Relaxed structures from a DFT study of the gas-phase ligand exchange RhCl(CO)2 + Si2H6 → RhH(CO)2 + SiH3SiH2Cl

They can include metastable forms and fragments. Learned potentials proposed many of the starting structures.

The products' complex (2 C, 1 Cl, 6 H, 2 O, 1 Rh and 2 Si atoms, singlet), relaxed in ωB97X-D3(BJ):
14
pbc="F F F"
Rh 0.088 0.924 -0.309
C -0.831 1.706 -1.919
O -1.438 2.081 -2.797
C 1.818 0.31 -1.028
O 2.791 -0.148 -1.386
Cl -1.079 -1.628 -2.295
Si -0.828 -1.146 -0.289
H 0.061 -2.211 0.241
H -1.26 1.157 0.496
H -2.163 -1.275 0.327
Si 0.611 0.143 1.85
H 0.769 1.402 2.641
H 1.887 -0.62 1.95
H -0.425 -0.693 2.517

The reactants' complex (2 C, 1 Cl, 6 H, 2 O, 1 Rh and 2 Si atoms, singlet), relaxed in ωB97X-D3(BJ):
14
pbc="F F F"
Rh 0.853 1.038 -0.357
C 0.449 0.774 -2.242
O 0.202 0.629 -3.334
C 1.26 1.393 1.512
O 1.486 1.609 2.596
Cl -0.276 3.068 -0.446
Si 0.519 -1.216 0.086
H 1.974 -0.084 -0.415
H 1.239 -1.769 1.264
H 0.733 -2.149 -1.051
Si -1.745 -0.884 0.527
H -2.39 -0.317 -0.684
H -1.878 0.068 1.658
H -2.427 -2.159 0.886

The reactants' complex (2 C, 1 Cl, 6 H, 2 O, 1 Rh and 2 Si atoms, singlet), relaxed in ωB97X-D3(BJ):
14
pbc="F F F"
Rh 1.236 0.724 0.699
C 0.9 2.262 1.93
O 0.66 3.075 2.676
C 0.697 1.598 -0.872
O 0.378 2.109 -1.837
Cl 1.916 -0.491 2.529
Si -0.178 -1.162 0.429
H -1.085 -0.918 1.578
H 1.455 -0.621 -0.168
H 0.406 -2.518 0.564
Si -1.396 -1.039 -1.553
H -0.478 -1.091 -2.724
H -2.153 0.241 -1.612
H -2.359 -2.169 -1.64
